Relaxed crystal structures

NbCI (Pmmn), relaxed in r2SCAN+rVV10:
{"group": "Pmmn", "origin": 2, "cell": {"a": 4.198, "b": 3.637, "c": 9.026}, "sites": [["Nb", "2b", 0.25, 0.75, 0.0772], ["C", "2a", 0.25, 0.25, 0.9579], ["I", "2a", 0.25, 0.25, 0.3283]]}

ZrNI (Amm2), relaxed in r2SCAN+rVV10:
{"group": "Amm2", "cell": {"a": 3.787, "b": 3.905, "c": 18.779}, "sites": [["Zr", "2b", 0.5, 0, 0.0498], ["Zr", "2a", 0, 0, 0.451], ["N", "2a", 0, 0, 0.9972], ["N", "2b", 0.5, 0, 0.5057], ["I", "2a", 0, 0, 0.173], ["I", "2b", 0.5, 0, 0.8449]]}

NbNI (R-3m), relaxed in r2SCAN+rVV10:
{"group": "R-3m", "cell": {"a": 3.646, "c": 30.64}, "sites": [["Nb", "6c", 0, 0, 0.1296], ["N", "6c", 0, 0, 0.197], ["I", "6c", 0, 0, 0.3916]]}

FeOI (Pmmn), relaxed in r2SCAN+rVV10:
{"group": "Pmmn", "origin": 2, "cell": {"a": 3.78, "b": 3.599, "c": 8.978}, "sites": [["Fe", "2b", 0.25, 0.75, 0.0904], ["O", "2a", 0.25, 0.25, 0.9671], ["I", "2a", 0.25, 0.25, 0.321]]}

BeNiI (P4/nmm), relaxed in r2SCAN+rVV10:
{"group": "P4/nmm", "origin": 2, "cell": {"a": 3.489, "c": 10.42}, "sites": [["Ni", "2a", 0.75, 0.25, 0], ["Be", "2c", 0.25, 0.25, 0.1239], ["I", "2c", 0.25, 0.25, 0.3436]]}
